Relaxed crystal structures

Ag3V2F14 (P3), relaxed in r2SCAN+U:
{"group": "P3", "cell": {"a": 6.476, "c": 8.306}, "sites": [["Ag", "1a", 0, 0, 0], ["Ag", "1a", 0, 0, 0.4957], ["Ag", "1b", "1/3", "2/3", 0.7344], ["V", "1b", "1/3", "2/3", 0.3373], ["V", "1c", "2/3", "1/3", 0.8645], ["F", "1a", 0, 0, 0.2498], ["F", "1a", 0, 0, 0.7453], ["F", "3d", 0.403, 0.4825, 0.2279], ["F", "3d", 0.1609, 0.4174, 0.4791], ["F", "3d", 0.7259, 0.5834, 0.9869], ["F", "3d", 0.921, 0.5159, 0.7408]]}

TaVF7 (R3), relaxed in r2SCAN+U:
{"group": "R3", "cell": {"a": 5.841, "c": 12.262}, "sites": [["V", "3a", 0, 0, 0], ["Ta", "3a", 0, 0, 0.5171], ["F", "3a", 0, 0, 0.6705], ["F", "9b", 0.2236, 0.3665, 0.0808], ["F", "9b", 0.7899, 0.7024, 0.889]]}

Ag3V2F14 (R-3m), relaxed in r2SCAN+U:
{"group": "R-3m", "cell": {"a": 7.382, "c": 16.607}, "sites": [["Ag", "9d", 0.5, 0, 0.5], ["V", "6c", 0, 0, 0.3703], ["F", "6c", 0, 0, 0.1444], ["F", "18h", 0.1143, 0.8857, 0.4324], ["F", "18h", 0.1144, 0.8856, 0.6913]]}
